Relaxed structures: I-42d AgInS2(101) on P63/mmc WSe2(0001)

2 cells of AgInS2(101) on 8 of WSe2(0001), with [010] along [1-100]; the film is strained by +4.1% and −2.8% in the plane and −0.3% along its normal. The learned potential PET-MAD placed the film on the substrate, for up to three pairs of terminations. DFT then relaxed up to 6 Å on each side of the interface, with the rest of the substrate held and the rest of the film rigid, and the same atoms of each slab alone.

The strained slab of I-42d AgInS2(101) alone (20 Ag, 20 In and 40 S atoms), relaxed in r2SCAN+rVV10:
80
Lattice="0 5.7146 0 -13.1973 0 0 0 0 38.4" pbc="T T F"
S -10.43 0.334 6.813
S -3.831 3.192 6.813
Ag -8.957 2.072 7.418
Ag -2.359 4.93 7.418
Ag -11.813 1.843 8.158
Ag -5.215 4.699 8.158
S -1.071 0.892 8.49
S -7.67 3.749 8.489
In -3.179 2.226 8.953
In -9.777 5.083 8.953
S -5.129 0.852 9.752
S -11.728 3.71 9.751
In -7.154 2.166 10.353
In -0.555 5.023 10.352
S -9.079 0.727 10.935
S -2.481 3.584 10.935
Ag -11.092 2.087 11.634
Ag -4.493 4.943 11.635
S -13.113 0.7 12.292
S -6.514 3.557 12.292
Ag -1.939 2.112 12.958
Ag -8.537 4.969 12.958
S -3.975 0.746 13.634
S -10.573 3.604 13.634
In -5.932 2.152 14.248
In -12.53 5.009 14.248
S -7.918 0.807 14.891
S -1.319 3.664 14.891
In -9.911 2.151 15.523
In -3.313 5.008 15.523
S -11.873 0.751 16.136
S -5.274 3.608 16.136
Ag -0.722 2.095 16.82
Ag -7.321 4.953 16.82
S -2.754 0.7 17.483
S -9.352 3.557 17.483
Ag -4.777 2.112 18.148
Ag -11.375 4.969 18.148
S -6.813 0.746 18.825
S -0.214 3.604 18.825
In -8.77 2.152 19.438
In -2.171 5.009 19.438
S -10.756 0.807 20.082
S -4.158 3.664 20.082
In -12.749 2.151 20.713
In -6.151 5.008 20.713
S -1.514 0.751 21.326
S -8.112 3.608 21.326
Ag -3.56 2.095 22.011
Ag -10.159 4.953 22.011
S -5.592 0.7 22.673
S -12.19 3.557 22.673
Ag -7.615 2.112 23.338
Ag -1.016 4.969 23.338
S -9.651 0.746 24.015
S -3.052 3.604 24.015
In -11.608 2.152 24.628
In -5.009 5.009 24.628
S -0.397 0.807 25.272
S -6.996 3.664 25.272
In -2.39 2.151 25.904
In -8.989 5.008 25.904
S -4.352 0.751 26.516
S -10.95 3.608 26.516
Ag -6.42 2.083 27.233
Ag -13.018 4.94 27.233
S -8.397 0.659 27.877
S -1.798 3.516 27.877
Ag -10.201 2.349 28.609
Ag -3.603 5.206 28.609
S -12.3 0.891 29.047
S -5.701 3.748 29.047
In -1.147 2.138 29.877
In -7.746 4.995 29.877
In -5.177 1.77 30.367
In -11.775 4.627 30.367
S -3.005 0.746 30.706
S -9.603 3.603 30.706
S -6.992 0.832 31.587
S -0.393 3.689 31.587

The interface (20 Ag, 20 In, 40 S, 64 Se and 32 W atoms), relaxed in r2SCAN+rVV10:
176
Lattice="0 5.7146 0 -13.1973 0 0 0 0 64" pbc="T T F"
Se -11.541 0.946 6.604
Se -8.242 0.946 6.604
Se -4.942 0.946 6.604
Se -1.643 0.946 6.604
Se -13.191 3.803 6.604
Se -9.892 3.803 6.604
Se -6.592 3.803 6.604
Se -3.293 3.803 6.604
W -13.194 1.898 8.267
W -9.894 1.898 8.267
W -6.595 1.898 8.267
W -3.296 1.898 8.267
W -11.544 4.755 8.267
W -8.245 4.755 8.267
W -4.945 4.755 8.267
W -1.646 4.755 8.267
Se -11.544 0.945 9.928
Se -8.245 0.945 9.928
Se -4.945 0.945 9.928
Se -1.646 0.945 9.928
Se -13.193 3.803 9.928
Se -9.894 3.803 9.928
Se -6.595 3.803 9.928
Se -3.296 3.803 9.928
Se -9.898 1.905 13.244
Se -6.599 1.905 13.244
Se -3.299 1.905 13.244
Se 0 1.905 13.244
Se -11.548 4.762 13.244
Se -8.248 4.762 13.244
Se -4.949 4.762 13.244
Se -1.65 4.762 13.244
W -11.548 0.952 14.91
W -8.248 0.952 14.91
W -4.949 0.952 14.91
W -1.65 0.952 14.91
W -9.898 3.81 14.91
W -6.599 3.81 14.91
W -3.299 3.81 14.91
W 0 3.81 14.91
Se -9.898 1.905 16.576
Se -6.599 1.905 16.576
Se -3.299 1.905 16.576
Se 0 1.905 16.576
Se -11.548 4.762 16.576
Se -8.248 4.762 16.576
Se -4.949 4.762 16.576
Se -1.65 4.762 16.576
Se -11.548 0.952 19.785
Se -8.248 0.952 19.785
Se -4.949 0.952 19.785
Se -1.65 0.952 19.785
Se -9.898 3.81 19.785
Se -6.599 3.81 19.785
Se -3.299 3.81 19.785
Se 0 3.81 19.785
W -9.898 1.905 21.451
W -6.599 1.905 21.451
W -3.299 1.905 21.451
W 0 1.905 21.451
W -11.548 4.762 21.451
W -8.248 4.762 21.451
W -4.949 4.762 21.451
W -1.65 4.762 21.451
Se -11.548 0.952 23.118
Se -8.248 0.952 23.118
Se -4.949 0.952 23.118
Se -1.65 0.952 23.118
Se -9.898 3.81 23.118
Se -6.599 3.81 23.118
Se -3.299 3.81 23.118
Se 0 3.81 23.118
Se -9.94 1.891 26.41
Se -6.635 1.895 26.408
Se -3.336 1.899 26.415
Se -0.042 1.893 26.416
Se -11.586 4.744 26.418
Se -8.292 4.747 26.409
Se -4.989 4.758 26.408
Se -1.683 4.756 26.416
W -11.59 0.936 28.078
W -8.285 0.938 28.071
W -4.99 0.945 28.079
W -1.688 0.944 28.087
W -9.935 3.793 28.085
W -6.638 3.801 28.073
W -3.34 3.811 28.075
W -0.039 3.795 28.086
Se -9.935 1.875 29.73
Se -6.64 1.899 29.745
Se -3.344 1.915 29.734
Se -1.687 4.75 29.747
Se -8.283 4.752 29.741
Se -4.995 4.753 29.744
Se -0.037 1.889 29.754
Se -11.586 4.748 29.754
S -3.07 0.384 32.681
S -9.61 3.38 32.752
S -7.122 0.297 33.471
S -0.505 3.156 33.468
In -4.957 1.337 33.78
In -11.564 4.24 33.794
In -8.962 1.687 34.369
In -2.367 4.51 34.375
S -11.023 0.464 35.17
S -4.42 3.268 35.166
Ag -13.142 1.91 35.573
Ag -6.519 4.75 35.554
S -1.691 0.196 36.34
S -8.285 3.065 36.35
Ag -3.654 1.645 37.002
Ag -10.252 4.525 36.979
S -5.729 0.275 37.672
S -12.32 3.145 37.676
In -7.66 1.695 38.3
In -1.061 4.552 38.3
S -9.646 0.35 38.944
S -3.047 3.207 38.944
In -11.639 1.694 39.576
In -5.04 4.551 39.576
S -0.403 0.294 40.188
S -7.002 3.151 40.188
Ag -2.45 1.638 40.873
Ag -9.048 4.495 40.873
S -4.482 0.243 41.535
S -11.08 3.1 41.535
Ag -6.505 1.654 42.2
Ag -13.103 4.512 42.2
S -8.541 0.289 42.877
S -1.942 3.147 42.877
In -10.498 1.695 43.49
In -3.899 4.552 43.49
S -12.484 0.35 44.134
S -5.885 3.207 44.134
In -1.28 1.694 44.766
In -7.879 4.551 44.766
S -3.241 0.294 45.378
S -9.84 3.151 45.378
Ag -5.288 1.638 46.063
Ag -11.886 4.495 46.063
S -7.32 0.243 46.725
S -0.721 3.1 46.725
Ag -9.343 1.654 47.391
Ag -2.744 4.512 47.391
S -11.379 0.289 48.067
S -4.78 3.147 48.067
In -0.138 1.695 48.681
In -6.737 4.552 48.681
S -2.125 0.35 49.324
S -8.723 3.207 49.324
In -4.118 1.694 49.956
In -10.717 4.551 49.956
S -6.08 0.294 50.568
S -12.678 3.151 50.568
Ag -8.126 1.638 51.253
Ag -1.527 4.495 51.253
S -10.158 0.243 51.915
S -3.559 3.1 51.915
Ag -12.181 1.654 52.581
Ag -5.582 4.512 52.581
S -0.974 0.263 53.268
S -7.573 3.12 53.268
In -2.9 1.704 53.846
In -9.498 4.561 53.846
S -4.917 0.388 54.471
S -11.516 3.245 54.471
In -6.872 1.765 55.253
In -0.273 4.622 55.253
S -8.979 0.428 55.711
S -2.38 3.286 55.711
Ag -11.425 1.378 56.069
Ag -4.827 4.236 56.069
Ag -1.103 1.606 56.786
Ag -7.702 4.463 56.786
S -6.228 2.728 57.398
S -12.826 5.585 57.398

The strained slab of I-42d AgInS2(101) alone (20 Ag, 20 In and 40 S atoms), relaxed in r2SCAN+rVV10:
80
Lattice="0 5.7146 0 -13.1973 0 0 0 0 38.4" pbc="T T F"
S -3.098 0.386 6.811
S -9.693 3.247 6.813
S -7.079 0.302 7.69
S -0.479 3.157 7.688
In -4.91 1.329 8.035
In -11.508 4.187 8.036
In -8.936 1.696 8.523
In -2.337 4.551 8.521
S -10.975 0.444 9.362
S -4.375 3.296 9.364
Ag -13.082 1.903 9.785
Ag -6.481 4.754 9.781
S -1.676 0.208 10.521
S -8.275 3.067 10.523
Ag -3.656 1.623 11.183
Ag -10.256 4.488 11.175
S -5.728 0.299 11.879
S -12.325 3.158 11.881
In -7.676 1.7 12.492
In -1.078 4.557 12.492
S -9.663 0.355 13.135
S -3.064 3.212 13.135
In -11.656 1.699 13.767
In -5.057 4.556 13.767
S -0.42 0.299 14.379
S -7.019 3.156 14.379
Ag -2.467 1.643 15.064
Ag -9.065 4.501 15.064
S -4.498 0.248 15.726
S -11.097 3.106 15.726
Ag -6.521 1.66 16.392
Ag -13.12 4.517 16.392
S -8.557 0.295 17.068
S -1.959 3.152 17.068
In -10.514 1.7 17.682
In -3.916 4.557 17.682
S -12.501 0.355 18.325
S -5.902 3.212 18.325
In -1.297 1.699 18.957
In -7.895 4.556 18.957
S -3.258 0.299 19.569
S -9.857 3.156 19.569
Ag -5.305 1.643 20.254
Ag -11.903 4.501 20.254
S -7.336 0.248 20.916
S -0.738 3.106 20.916
Ag -9.36 1.66 21.582
Ag -2.761 4.517 21.582
S -11.396 0.295 22.259
S -4.797 3.152 22.259
In -0.155 1.7 22.872
In -6.754 4.557 22.872
S -2.142 0.355 23.515
S -8.74 3.212 23.515
In -4.135 1.699 24.147
In -10.733 4.556 24.147
S -6.096 0.299 24.759
S -12.695 3.156 24.759
Ag -8.143 1.643 25.444
Ag -1.544 4.501 25.444
S -10.175 0.248 26.107
S -3.576 3.106 26.107
Ag -12.197 1.66 26.772
Ag -5.599 4.517 26.772
S -0.991 0.268 27.459
S -7.59 3.125 27.459
In -2.917 1.709 28.037
In -9.515 4.566 28.037
S -4.934 0.393 28.662
S -11.533 3.25 28.662
In -6.888 1.77 29.444
In -0.29 4.627 29.444
S -8.996 0.434 29.902
S -2.397 3.291 29.902
Ag -11.442 1.383 30.26
Ag -4.843 4.241 30.26
Ag -1.12 1.611 30.977
Ag -7.719 4.468 30.977
S -6.245 2.733 31.589
S -12.843 5.59 31.589
